Relaxed surfaces of CsCuTeS7 (P21)

Miller indices refer to the conventional cell with roughly a = 12.8 Å, b = 7.4 Å, c = 12.9 Å, beta = 111.4°. A slab's termination, or an adsorbate's site, needn't be the most stable one. Unless it was free, the lattice is the bulk crystal's, which may come from another functional.

A (11-2) slab (12 Cs, 12 Cu, 84 S and 12 Te atoms), relaxed in r2SCAN+rVV10 with the first 71 atoms held:
120
Lattice="14.7557 0 0 3.2587 15.9036 0 0 0 32.9959" pbc="T T F"
Te 8.257 12.21 12.452
S 14.763 8.132 12.566
S 10.897 15.043 12.61
S 6.564 0.872 12.698
S 15.679 15.216 12.711
S 6.379 7.275 12.793
S 6.102 13.135 12.832
S 3.719 4.361 13.03
S 11.937 5.407 13.02
S 11.844 11.705 12.994
Te 4.199 8.144 13.133
S 1.678 4.576 13.2
S 8.178 4.058 13.889
Cu 6.622 9.36 13.863
S 15.545 9.343 14.036
Cs 2.751 12.318 13.971
Cs 13.807 2.355 14.131
S 8.448 10.538 14.125
S 13.565 12.066 14.106
S 4.286 2.75 14.166
Cu 9.928 5.321 14.249
S 1.242 5.854 14.756
Te 12.303 6.591 15.041
S 14.016 10.292 15.04
S 4.672 9.303 15.146
S 10.646 1.557 15.276
S 10.091 7.403 15.295
S 8.965 13.87 15.335
S 4.028 15.249 15.281
Te 8.417 2.332 15.5
S 10.947 13.423 15.663
S 5.232 3.477 15.843
S 8.646 15.843 15.849
S 15.039 14.066 16.349
Cu 10.738 3.624 16.365
Cs 6.817 6.617 16.412
S 1.067 4.787 16.505
Cs 6.017 12.274 16.543
Cu 16.849 15.27 16.593
S 12.483 4.901 16.693
Te 1.291 0.505 17.282
S 3.932 3.338 17.439
S 11.056 12.331 17.395
S 8.713 3.511 17.541
S 2.857 5.071 17.527
S 2.672 11.474 17.623
S 13.892 1.431 17.662
S 4.878 0.001 17.824
S 8.23 9.606 17.849
S 14.768 8.56 17.86
S 12.727 8.775 18.03
Te 15.248 12.343 17.963
S 4.471 8.257 18.719
Cu 2.915 13.559 18.693
Cs 10.541 0.613 18.801
S 6.6 0.362 18.936
S 11.838 13.542 18.866
Cs 10.1 6.554 18.96
S 15.335 6.949 18.995
S 4.741 14.737 18.955
Cu 6.221 9.52 19.079
S 12.291 10.053 19.586
Te 8.596 10.79 19.871
S 10.309 14.491 19.869
S 15.721 13.502 19.976
S 11.818 3.544 20.111
S 6.939 5.756 20.105
S 6.384 11.602 20.124
S 1.999 2.165 20.165
Te 4.71 6.531 20.33
S 3.982 1.718 20.492
S 7.526 0.235 8.22
S 0.949 1.204 8.277
S 5.486 0.449 8.355
S 15.2 15.886 9.095
S 11.35 14.49 9.302
Cu 13.708 1.217 9.48
Cs 5.899 14.232 9.462
S 4.995 1.712 9.906
Te 1.266 2.44 10.252
S 12.721 9.639 10.464
S 7.679 11.028 10.488
S 2.883 13.299 10.539
S 13.821 3.27 10.574
Te 15.418 14.099 10.619
S 14.694 9.171 10.797
S 12.376 11.592 11.014
S 12.239 15.16 11.037
S 4.783 0.634 11.64
S 3.901 9.875 11.569
Cu 17.746 15.373 11.621
Cs 10.637 2.332 11.664
Cs 9.538 8.171 11.827
Cu 5.721 11.068 11.789
S 1.466 0.765 11.947
S 16.22 7.666 20.715
S 1.669 4.109 20.812
S 8.032 2.298 21.102
Cu 7.002 7.843 21.142
Cs 3.289 10.69 21.095
Cs 13.703 0.642 21.269
Cu 9.837 3.508 21.331
S 12.079 9.068 21.384
S 8.786 9.063 21.464
S 4.1 0.528 22.155
Te 12.29 4.648 22.169
S 14.902 7.55 22.298
S 13.696 15.595 22.3
S 10.131 5.589 22.384
S 5.01 7.694 22.378
S 13.863 9.309 22.41
Te 8.283 0.586 22.756
S 1.13 4.066 22.79
Cu 10.616 1.737 23.42
Cs 7.042 4.722 23.515
S 4.848 1.673 23.694
S 12.448 2.901 23.739
S 2.815 4.325 23.964
S 8.704 1.81 24.727
S 3.299 2.497 24.767
